Relaxed structures from a DFT study of these cases:
- an O vacancy with added 2 H near the interface of amorphous HfO2 on amorphous InGaZnO4
- an O vacancy near the interface of amorphous HfO2 on amorphous InGaZnO4

They can include metastable forms and reference structures, such as a clean host or a free molecule. Learned potentials proposed many of the starting structures, and made any amorphous part.

A periodic cell (Ga20H2Hf40In20O159Zn20, charge +4), relaxed in r2SCAN:
261
Lattice="11 0 0 0 11 0 0 0 26.3517" pbc="T T T"
O 7.864 1.057 0.06
O 6.034 8.442 0.06
In 1.689 9.355 0.254
O 5.195 0.116 0.442
O 4.391 5.689 0.404
O 3.412 8.296 0.623
Ga 0.842 4.372 0.703
O 10.342 5.584 0.836
In 9.54 2.136 0.856
Zn 5.174 2.028 0.951
O 0.197 7.95 1.166
O 7.172 5.429 1.548
Zn 6.948 7.475 1.486
O 7.634 9.77 1.524
In 4.872 9.571 1.769
In 1.87 1.083 1.857
In 9.688 9.5 1.884
O 0.727 10.309 1.899
O 0.753 2.88 1.994
O 1.806 5.423 1.994
Zn 7.23 0.578 2.054
In 3.578 6.646 2.066
O 3.624 2.245 2.199
Ga 8.969 5.491 2.161
O 8.716 7.407 2.288
O 6.493 2.393 2.416
Zn 6.057 4.23 2.54
O 9.192 3.664 2.592
Ga 0.65 6.835 2.581
O 9.201 0.924 2.688
O 5.313 7.71 2.686
O 3.246 10.56 2.681
Zn 2.879 3.86 2.882
O 2.019 7.874 3.213
O 4.545 4.931 3.444
O 5.828 10.816 3.404
Ga 1.833 9.7 3.573
Zn 4.274 1.022 3.661
Zn 8.099 2.423 3.713
O 10.431 5.93 3.652
In 0.03 3.829 3.773
O 10.168 9.191 3.975
O 1.234 0.542 4.14
O 7.622 5.735 4.416
In 5.71 6.803 4.518
In 8.956 7.499 4.479
In 10.173 0.283 4.561
O 1.915 4.06 4.607
Ga 6.724 10.13 4.827
O 7.049 8.37 5.013
O 3.699 6.708 5.092
O 8.152 0.296 5.238
O 10.23 2.56 5.197
O 7.036 2.867 5.272
O 2.644 9.616 5.334
O 3.741 1.841 5.399
In 3.638 4.632 5.566
Ga 7.279 4.577 5.788
In 2.097 0.53 6.116
Zn 5.478 1.954 6.05
Ga 3.038 8.019 6.115
O 5.615 5.267 6.258
O 5.868 10.844 6.357
O 9.594 7.432 6.505
O 0.001 10.57 6.461
Zn 0.068 8.688 6.613
Ga 10.645 2.866 6.935
Ga 7.698 0.729 6.982
O 1.512 7.485 6.973
O 4.561 8.194 7.257
O 8.234 4.83 7.379
Zn 1.29 5.698 7.372
O 0.968 1.699 7.609
O 2.949 4.702 7.579
Ga 4.807 9.973 7.603
O 9.163 1.953 7.684
Zn 5.565 6.581 7.695
O 6.451 1.963 7.782
O 10.97 4.412 7.871
Ga 8.945 6.482 7.891
O 3.143 10.742 7.94
O 8.452 10.375 7.986
In 10.347 0.209 8.402
O 7.327 7.167 8.64
In 7.865 3.274 8.706
O 0.557 9.502 8.997
Zn 1.955 2.191 9.135
O 10.361 6.535 9.19
O 5.73 10.348 9.16
Ga 3.657 4.596 9.284
O 5.308 5.394 9.272
In 7.534 9.154 9.288
Zn 5.409 1.467 9.39
Ga 2.306 9.995 9.442
O 3.794 2.708 9.598
Ga 10.87 4.772 9.793
Ga 10.821 8.131 10.052
O 3.526 8.828 10.236
O 9.184 4.02 10.25
O 2.47 5.682 10.343
O 9.697 0.809 10.351
O 6.865 2.564 10.383
O 1.004 3.36 10.38
O 1.994 0.558 10.476
In 6.21 6.636 10.641
O 9.169 8.701 10.565
H 8.688 4.776 10.708
O 6.467 8.653 11.062
Ga 4.961 9.808 11.072
O 5.22 0.668 11.274
In 7.853 0.916 11.324
Ga 2.888 7.292 11.295
O 1.198 8.134 11.263
Zn 0.287 0.486 11.443
In 3.509 1.766 11.633
O 7.673 5.492 11.566
Ga 1.715 4.476 11.754
O 10.951 5.222 11.781
Zn 6.819 3.621 12.005
O 4.574 6.694 12.005
O 3.45 3.844 12.094
H 7.817 5.94 12.43
In 9.899 3.367 12.496
In 8.785 8.827 12.607
O 10.759 9.932 12.604
O 4.386 9.431 12.806
O 8.031 2.322 12.892
O 7.702 10.656 12.944
O 10.945 1.663 13.011
Ga 4.287 5.176 13.032
Ga 0.88 8.482 13.093
O 2.156 6.747 13.214
O 2.751 1.047 13.382
O 5.906 4.416 13.371
O 10.346 7.519 13.522
Zn 5.734 8.292 13.519
O 1.241 3.974 13.581
O 7.478 7.553 13.555
Zn 10.318 0.052 14.033
O 9.531 4.576 14.112
Hf 0.167 5.769 14.122
Zn 3.462 10.354 14.178
Hf 1.498 2.169 14.495
O 1.87 8.939 14.62
Hf 7.331 1.048 14.653
O 4.147 5.537 14.859
O 5.656 2.325 15.152
Zn 8.313 7.041 15.226
Hf 3.036 7.254 15.22
O 4.824 8.262 15.281
O 8.919 10.975 15.324
O 0.669 0.373 15.477
Hf 5.702 4.339 15.456
O 8.377 2.43 15.737
O 1.514 5.913 15.696
O 6.051 10.877 15.715
O 2.876 2.695 15.867
O 0.076 2.792 15.897
O 7.316 5.409 15.868
O 10.016 6.187 15.93
O 3.324 10.776 16.047
Hf 9.214 4.267 16.229
Hf 9.959 1.206 16.591
Hf 4.519 1.313 16.568
O 7.74 8.336 16.586
Hf 1.356 9.827 16.717
Hf 5.912 9.09 16.806
O 2.507 7.956 17.071
O 10.878 8.344 17.106
O 5.367 4.254 17.407
Hf 1.77 3.379 17.525
Hf 0.628 6.504 17.481
O 10.904 4.423 17.554
O 5.285 7.405 17.846
O 10.487 10.664 17.806
O 8.333 4.552 17.995
O 5.838 1.464 18.052
Hf 9.1 8.829 18.131
Hf 6.734 5.966 18.224
O 9.333 2.038 18.288
O 3.439 2.266 18.274
O 2.244 10.34 18.349
O 2.121 5.205 18.491
O 5.108 9.927 18.512
O 7.949 10.424 18.538
O 0.983 2.066 18.712
O 8.136 7.22 19.03
Hf 3.569 8.532 19.023
Hf 5.188 3.184 19.206
Hf 9.883 3.84 19.304
O 10.6 6.125 19.288
O 1.649 7.788 19.588
Hf 9.682 0.495 19.653
Hf 2.547 0.87 19.724
Hf 6.326 0.271 19.777
O 5.862 5.213 19.774
O 9.989 8.916 19.961
O 6.835 2.473 20.177
O 4.544 1.287 20.379
Hf 1.424 5.804 20.382
O 8.643 4.82 20.511
O 0.507 0.178 20.597
O 4.262 7.561 20.598
O 3.008 9.92 20.584
O 9.699 2.267 20.743
O 0.466 4.082 20.722
O 4.092 3.842 20.791
O 8.138 0.187 20.916
Hf 9.273 6.736 20.87
Hf 0.792 9.135 21.032
O 2.255 2 21.418
O 5.989 9.945 21.427
Hf 4.673 5.713 21.625
Hf 7.554 3.556 21.714
O 0.184 7.042 21.704
O 7.887 7.843 21.788
Hf 0.373 2.288 21.899
O 2.557 5.966 21.998
Hf 4.122 2.354 22.337
O 6.529 5.205 22.293
Hf 4.183 9.25 22.254
Hf 7.913 9.78 22.379
O 2.079 8.711 22.579
O 10.088 9.547 22.551
O 4.023 0.243 22.827
O 8.997 5.686 22.825
O 6.172 2.441 22.864
O 5.075 7.412 23.052
O 8.746 2.91 23.214
O 4.157 4.305 23.208
O 0.587 0.843 23.447
O 0.44 3.442 23.522
Hf 7.283 6.736 23.525
Hf 1.529 6.99 23.463
O 8.532 0.128 24.005
O 7.287 8.767 24.086
O 3.271 2.143 24.306
Hf 9.706 4.44 24.325
Hf 10.411 10.417 24.365
O 6.131 0.302 24.535
Hf 7.334 1.981 24.535
O 3.968 9.283 24.468
O 0.106 6.034 24.595
O 2.949 6.351 24.696
O 5.9 5.89 24.838
Hf 4.133 0.25 24.857
O 0.622 8.632 24.893
Hf 1.206 2.07 25.002
Hf 3.98 4.346 25.177
O 8.499 6.347 25.229
Hf 4.582 7.438 25.251
O 8.257 3.583 25.567
O 5.567 3.086 25.719
Hf 7.292 10.033 25.767
O 10.81 0.79 25.931
O 10.743 3.33 25.908
Hf 10.158 7.27 25.87
O 9.309 9.249 25.902
O 2.246 3.702 26.028
O 2.38 0.404 26.101
Zn 6.877 4.822 26.102

A periodic cell (Ga20H2Hf40In20O159Zn20, charge +4), relaxed in HSE06:
261
Lattice="11 0 0 0 11 0 0 0 26.3517" pbc="T T T"
O 7.92 1.094 0.05
O 6.04 8.467 0.068
In 1.681 9.371 0.262
O 4.354 5.737 0.382
O 5.214 0.128 0.468
O 3.401 8.322 0.617
Ga 0.801 4.34 0.706
O 10.341 5.582 0.816
In 9.618 2.046 0.916
Zn 5.156 2.036 0.989
O 0.171 7.947 1.172
O 7.167 5.397 1.537
Zn 6.923 7.43 1.468
O 7.691 9.787 1.497
In 4.871 9.568 1.765
In 1.879 1.06 1.883
In 9.693 9.444 1.914
O 0.72 10.294 1.908
O 0.709 2.829 1.982
O 1.79 5.395 1.989
In 3.552 6.66 2.045
Zn 7.231 0.576 2.051
Ga 8.967 5.465 2.126
O 3.6 2.227 2.239
O 8.685 7.373 2.301
O 6.482 2.377 2.452
O 9.196 3.655 2.592
Zn 6.083 4.223 2.604
Ga 0.635 6.807 2.567
O 9.196 0.915 2.731
O 5.293 7.701 2.669
O 3.246 10.536 2.689
Zn 2.902 3.869 2.891
O 2.003 7.853 3.186
O 4.537 4.955 3.442
O 5.838 10.78 3.407
O 10.423 5.904 3.637
Ga 1.837 9.677 3.574
Zn 4.28 0.987 3.683
Zn 8.103 2.424 3.738
In 0.028 3.813 3.77
O 10.13 9.151 4
O 1.214 0.503 4.149
O 7.571 5.705 4.457
In 5.684 6.793 4.497
In 8.912 7.448 4.476
In 10.162 0.25 4.577
O 1.918 4.038 4.599
Ga 6.723 10.114 4.845
O 7.022 8.346 4.999
O 3.689 6.739 5.096
O 10.236 2.549 5.188
O 8.15 0.27 5.267
O 7.007 2.864 5.28
O 2.608 9.591 5.336
O 3.749 1.75 5.429
In 3.579 4.701 5.583
Ga 7.227 4.556 5.845
In 2.092 0.501 6.114
Zn 5.477 1.937 6.095
Ga 3.01 8.019 6.147
O 5.558 5.259 6.26
O 5.878 10.818 6.385
O 9.559 7.368 6.491
Zn 0.017 8.648 6.542
O 10.985 10.537 6.466
Ga 10.642 2.827 6.929
Ga 7.693 0.696 7.012
O 1.469 7.47 6.957
O 4.527 8.199 7.273
O 8.16 4.803 7.446
Zn 1.207 5.698 7.412
O 0.966 1.669 7.593
O 2.885 4.722 7.586
Ga 4.803 9.966 7.626
O 9.18 1.901 7.685
Zn 5.541 6.591 7.678
O 6.496 1.956 7.813
O 10.904 4.379 7.867
Ga 8.912 6.45 7.899
O 3.133 10.72 7.946
O 8.443 10.331 8.004
In 10.332 0.162 8.397
O 7.309 7.18 8.642
In 7.974 3.224 8.8
O 0.537 9.49 9.032
Zn 1.951 2.199 9.107
O 10.339 6.503 9.191
O 5.739 10.312 9.178
Ga 3.614 4.617 9.28
O 5.24 5.441 9.254
In 7.536 9.14 9.33
Zn 5.413 1.519 9.397
Ga 2.282 9.998 9.447
O 3.782 2.732 9.579
Ga 10.771 4.711 9.811
Ga 10.82 8.094 10.062
O 3.506 8.83 10.229
O 1.055 3.417 10.342
O 9.647 0.717 10.353
O 6.856 2.548 10.416
O 9.211 3.901 10.355
O 2.517 5.729 10.389
O 1.979 0.575 10.462
In 6.176 6.632 10.592
O 9.156 8.626 10.597
H 8.386 5.368 11.05
Ga 4.94 9.825 11.037
O 6.43 8.629 11.096
O 5.173 0.677 11.244
Ga 2.893 7.331 11.328
O 1.184 8.145 11.282
Zn 0.269 0.529 11.426
In 7.836 0.93 11.35
In 3.487 1.782 11.611
O 7.614 5.568 11.607
Ga 1.728 4.508 11.728
O 10.984 5.258 11.807
Zn 6.881 3.689 12.001
O 3.465 3.853 12.066
O 4.608 6.715 12.07
In 9.833 3.411 12.414
In 8.853 8.894 12.612
O 10.784 9.972 12.621
O 4.306 9.464 12.755
O 7.999 2.304 12.926
O 7.698 10.621 12.933
O 10.95 1.752 12.974
Ga 4.292 5.15 13.042
H 7.581 6.692 13.034
Ga 0.884 8.506 13.111
O 2.162 6.82 13.228
O 2.737 1.098 13.369
O 5.91 4.412 13.387
Zn 5.587 8.207 13.395
O 10.323 7.561 13.536
O 1.327 4.04 13.589
O 7.481 7.518 13.561
Zn 10.364 0.143 14.015
O 9.582 4.555 14.1
Hf 0.184 5.776 14.082
Zn 3.431 10.399 14.155
Hf 1.498 2.233 14.478
O 1.862 8.963 14.644
Hf 7.336 1.078 14.665
O 4.146 5.54 14.861
O 5.661 2.346 15.186
Hf 3.04 7.269 15.222
O 4.856 8.249 15.217
O 8.945 0.01 15.284
Zn 8.377 7.056 15.34
O 0.689 0.405 15.48
Hf 5.717 4.359 15.465
O 1.523 5.945 15.679
O 6.054 10.899 15.717
O 8.38 2.435 15.754
O 7.347 5.418 15.833
O 2.873 2.693 15.881
O 0.068 2.806 15.885
O 10.052 6.183 15.918
O 3.344 10.778 16.04
Hf 9.251 4.258 16.206
O 7.782 8.437 16.535
Hf 9.972 1.209 16.584
Hf 4.531 1.315 16.582
Hf 1.379 9.849 16.715
Hf 5.91 9.085 16.768
O 2.537 7.982 17.074
O 10.896 8.354 17.107
O 5.419 4.27 17.425
Hf 1.794 3.388 17.537
O 10.932 4.43 17.545
Hf 0.641 6.51 17.468
O 5.36 7.384 17.783
O 10.509 10.675 17.799
O 8.367 4.566 17.963
O 5.845 1.467 18.071
Hf 9.124 8.859 18.13
Hf 6.751 5.943 18.247
O 9.363 2.051 18.276
O 3.46 2.287 18.283
O 2.274 10.364 18.349
O 2.13 5.226 18.485
O 5.138 9.912 18.489
O 7.99 10.461 18.552
O 1.01 2.08 18.72
O 8.159 7.242 18.999
Hf 3.566 8.571 19.04
Hf 5.203 3.188 19.226
Hf 9.9 3.849 19.289
O 10.614 6.137 19.275
O 1.655 7.811 19.592
Hf 9.695 0.512 19.651
Hf 2.555 0.89 19.737
Hf 6.345 0.28 19.78
O 5.86 5.222 19.794
O 9.997 8.938 19.959
O 6.848 2.493 20.199
O 4.558 1.298 20.386
Hf 1.426 5.824 20.373
O 8.635 4.835 20.466
O 0.524 0.185 20.593
O 4.269 7.57 20.584
O 3.029 9.938 20.585
O 9.733 2.279 20.713
O 0.467 4.105 20.721
O 4.11 3.844 20.808
Hf 9.279 6.738 20.846
O 8.153 0.201 20.922
Hf 0.789 9.149 21.036
O 2.264 2.011 21.436
O 6.009 9.949 21.42
Hf 4.67 5.724 21.637
Hf 7.574 3.596 21.727
O 0.184 7.051 21.691
O 7.913 7.841 21.79
Hf 0.377 2.311 21.907
O 2.557 5.975 21.988
O 6.521 5.226 22.304
Hf 4.197 9.268 22.262
Hf 4.139 2.366 22.351
Hf 7.927 9.776 22.365
O 10.109 9.545 22.547
O 2.088 8.723 22.571
O 4.061 0.261 22.842
O 8.976 5.64 22.79
O 6.207 2.472 22.884
O 5.07 7.429 23.045
O 8.823 2.873 23.151
O 4.156 4.309 23.218
O 0.581 0.856 23.447
Hf 1.536 7.001 23.448
O 0.466 3.448 23.538
Hf 7.286 6.744 23.529
O 8.549 0.124 23.992
O 7.278 8.787 24.071
O 3.264 2.143 24.314
Hf 9.707 4.445 24.298
Hf 10.429 10.407 24.36
Hf 7.419 1.956 24.489
O 3.987 9.308 24.465
O 6.152 0.331 24.567
O 0.111 6.041 24.566
O 2.95 6.375 24.679
Hf 4.155 0.268 24.875
O 5.911 5.942 24.853
O 0.646 8.64 24.899
Hf 1.205 2.064 25.004
Hf 3.929 4.37 25.182
O 8.53 6.388 25.187
Hf 4.582 7.46 25.252
O 8.176 3.648 25.412
O 5.476 3.152 25.803
Hf 10.174 7.278 25.844
Hf 7.318 10.04 25.764
O 10.846 0.749 25.934
O 10.684 3.292 25.913
O 9.322 9.239 25.86
O 2.201 3.708 26.023
O 2.4 0.405 26.124
Zn 6.786 4.768 26.108

A periodic cell (Ga20H2Hf40In20O159Zn20, charge +2), relaxed in HSE06:
261
Lattice="11 0 0 0 11 0 0 0 26.3517" pbc="T T T"
O 7.816 1.06 0.059
O 6.014 8.422 0.11
In 1.683 9.335 0.233
O 4.351 5.722 0.41
O 5.143 0.096 0.462
O 3.398 8.293 0.649
Ga 0.853 4.348 0.715
In 9.464 2.172 0.857
O 10.375 5.623 0.869
Zn 5.218 2.027 1.002
O 0.161 7.987 1.133
O 7.631 9.788 1.519
Zn 6.937 7.495 1.582
O 7.151 5.424 1.692
In 4.821 9.575 1.806
In 1.868 1.056 1.907
In 9.676 9.553 1.865
O 0.728 10.304 1.863
O 0.803 2.882 2.008
O 1.825 5.397 1.979
Zn 7.249 0.592 2.099
In 3.603 6.626 2.141
O 3.638 2.17 2.213
Ga 8.981 5.513 2.182
O 8.731 7.437 2.329
O 6.579 2.421 2.396
Ga 0.625 6.789 2.478
O 9.223 3.678 2.59
O 9.224 0.903 2.655
O 5.307 7.749 2.771
O 3.197 10.472 2.808
Zn 2.918 3.799 2.892
Zn 6.157 4.217 2.91
O 1.972 7.831 3.14
O 5.834 10.838 3.426
O 4.482 4.929 3.498
O 10.431 5.931 3.629
Ga 1.651 9.633 3.55
Zn 4.23 0.959 3.708
Zn 8.158 2.482 3.833
In 0.076 3.861 3.766
O 10.229 9.287 3.929
O 1.19 0.606 4.096
In 9.045 7.588 4.509
In 10.162 0.35 4.577
O 1.963 4.006 4.599
O 7.588 5.963 4.618
In 5.76 7.108 4.707
Ga 6.792 10.341 4.884
O 3.695 6.86 5.045
O 7.202 8.602 5.027
O 10.121 2.647 5.135
O 6.788 3.259 5.069
O 8.155 0.611 5.257
O 3.751 1.696 5.436
O 2.099 9.477 5.413
In 3.575 4.852 5.546
Zn 5.482 2.115 6.042
Ga 7.205 4.785 5.987
In 2.013 0.579 6.063
Ga 2.994 8.078 6.168
O 5.97 0.062 6.395
O 5.568 5.549 6.452
O 9.863 7.494 6.452
O 10.938 10.725 6.505
Zn 0.326 8.801 6.732
Ga 10.602 3.03 6.861
O 4.681 8.527 6.875
Ga 7.764 0.94 7.086
O 1.743 7.473 7.34
O 0.111 4.725 7.354
O 0.984 1.917 7.493
O 8.336 4.888 7.456
Ga 9.807 6.036 7.506
O 3.154 4.464 7.614
Ga 4.818 10.211 7.563
O 6.542 2.243 7.712
O 9.24 2.131 7.787
Zn 5.517 7.027 7.771
O 3.09 10.807 7.796
O 8.483 10.564 8.077
Zn 1.668 5.75 8.186
In 10.429 0.37 8.463
Zn 2.269 2.813 8.496
O 7.015 7.395 8.944
O 0.626 9.541 8.876
In 7.915 3.386 9.007
Ga 4.4 4.523 9.079
O 5.68 10.543 9.135
O 4.472 6.39 9.303
O 10.324 6.589 9.264
In 7.632 9.258 9.339
Zn 5.569 1.522 9.377
O 3.955 2.718 9.414
Ga 2.371 10.089 9.37
O 6.173 4.447 9.731
Ga 0.014 8.224 10.027
O 2.143 5.808 10.111
O 3.732 9.044 10.096
H 0.378 2.821 10.345
O 1.974 0.502 10.437
O 7.205 1.982 10.387
O 1.278 3.17 10.377
O 9.968 0.787 10.451
O 9.234 3.905 10.609
In 6.318 6.33 10.58
Ga 3.224 7.278 10.584
O 9.351 8.711 10.618
Ga 9.632 5.684 10.732
Ga 5.072 10.177 11.091
O 1.472 8.158 11.162
O 6.924 9.738 11.233
H 8.162 6.287 11.263
O 5.002 1.063 11.402
In 3.148 1.966 11.371
In 8.164 0.507 11.459
Ga 1.596 4.691 11.524
Zn 0.464 0.368 11.63
O 3.377 4.071 11.79
O 10.952 5.487 11.949
O 4.694 6.766 11.896
Zn 6.215 2.69 12
In 9.495 3.175 12.608
In 8.978 8.698 12.662
O 0.022 9.847 12.732
Ga 4.351 5.179 12.849
O 4.549 9.597 12.765
O 7.782 2.029 13.035
Ga 1.098 8.334 13.032
O 10.801 1.645 13.117
O 5.902 4.219 13.096
O 2.627 1.091 13.214
O 8.368 10.596 13.337
O 1.292 3.969 13.405
O 2.095 6.68 13.404
O 7.481 7.601 13.518
Zn 5.746 8.332 13.479
O 10.465 7.496 13.592
Zn 3.421 10.443 14.044
O 9.56 4.513 14.109
Hf 0.249 5.691 14.131
Zn 10.292 10.91 14.154
Hf 1.468 2.225 14.377
O 2.023 8.904 14.634
O 4.253 5.495 14.687
Hf 7.524 0.93 14.862
O 5.769 2.275 15.178
Zn 8.31 7.017 15.171
Hf 3.074 7.138 15.219
O 4.856 8.177 15.249
Hf 5.765 4.28 15.315
O 0.742 0.363 15.525
O 7.372 5.337 15.732
O 9.057 10.931 15.732
O 8.57 2.397 15.795
O 2.921 2.674 15.777
O 1.59 5.735 15.799
O 6.092 10.826 15.771
O 0.207 2.874 15.875
O 10.067 6.168 15.925
O 3.401 10.767 15.97
Hf 9.233 4.274 16.219
Hf 4.529 1.322 16.523
O 7.716 8.271 16.603
Hf 1.473 9.767 16.617
Hf 10.193 1.246 16.768
Hf 5.883 9.038 16.78
O 2.522 7.886 17.072
O 10.913 8.361 17.079
O 5.415 4.254 17.294
Hf 1.778 3.398 17.397
Hf 0.617 6.489 17.467
O 10.865 4.378 17.607
O 5.236 7.373 17.846
O 8.299 4.566 17.971
O 10.459 10.634 17.984
O 5.802 1.447 18.056
Hf 9.111 8.875 18.089
O 3.425 2.318 18.239
Hf 6.71 5.963 18.202
O 2.325 10.285 18.284
O 0.986 1.897 18.388
O 9.309 2.026 18.393
O 2.087 5.198 18.504
O 5.106 9.87 18.521
O 7.913 10.392 18.626
O 8.112 7.227 19.017
Hf 3.549 8.501 19.008
Hf 5.17 3.19 19.157
Hf 9.807 3.854 19.326
O 10.57 6.113 19.287
Hf 2.5 0.843 19.646
O 1.621 7.771 19.588
Hf 9.584 0.48 19.724
O 5.808 5.217 19.726
Hf 6.259 0.234 19.777
O 9.948 8.835 19.978
O 6.784 2.486 20.179
O 4.485 1.258 20.34
Hf 1.367 5.779 20.361
O 8.584 4.845 20.523
O 0.465 0.188 20.587
O 4.216 7.553 20.621
O 2.938 9.907 20.571
O 0.454 4.017 20.657
O 9.641 2.277 20.825
O 4.106 3.818 20.786
Hf 9.222 6.786 20.828
O 8.034 0.199 20.98
Hf 0.766 9.117 21.007
O 2.221 1.992 21.341
O 5.927 9.91 21.438
Hf 4.622 5.694 21.625
Hf 7.508 3.548 21.73
O 0.142 7.031 21.7
O 7.845 7.835 21.824
Hf 0.355 2.263 21.898
O 2.503 5.931 21.985
Hf 4.079 2.323 22.309
O 6.474 5.199 22.285
Hf 4.131 9.221 22.252
Hf 7.841 9.774 22.417
O 10.018 9.567 22.548
O 2.032 8.688 22.569
O 3.98 0.217 22.825
O 6.112 2.431 22.861
O 8.931 5.657 22.853
O 5.034 7.387 23.07
O 4.104 4.284 23.204
O 8.637 2.928 23.288
O 0.561 0.833 23.448
Hf 1.495 6.966 23.447
O 0.362 3.416 23.524
Hf 7.237 6.711 23.537
O 8.465 0.102 24.028
O 7.217 8.744 24.116
O 3.211 2.109 24.276
Hf 9.639 4.446 24.358
Hf 10.355 10.424 24.364
O 3.924 9.269 24.48
O 6.074 0.308 24.558
Hf 7.238 2.014 24.585
O 0.066 6.037 24.585
O 2.925 6.353 24.687
Hf 4.08 0.241 24.859
O 5.873 5.859 24.871
O 0.586 8.642 24.884
Hf 1.157 2.067 25.008
Hf 3.959 4.363 25.17
O 8.478 6.329 25.255
Hf 4.559 7.435 25.29
O 8.207 3.598 25.644
O 5.523 3.074 25.723
Hf 7.245 10.035 25.784
O 10.743 0.811 25.91
O 10.713 3.346 25.939
Hf 10.131 7.288 25.856
O 9.271 9.246 25.887
O 2.227 3.696 25.995
O 2.335 0.393 26.112
Zn 6.817 4.839 26.235
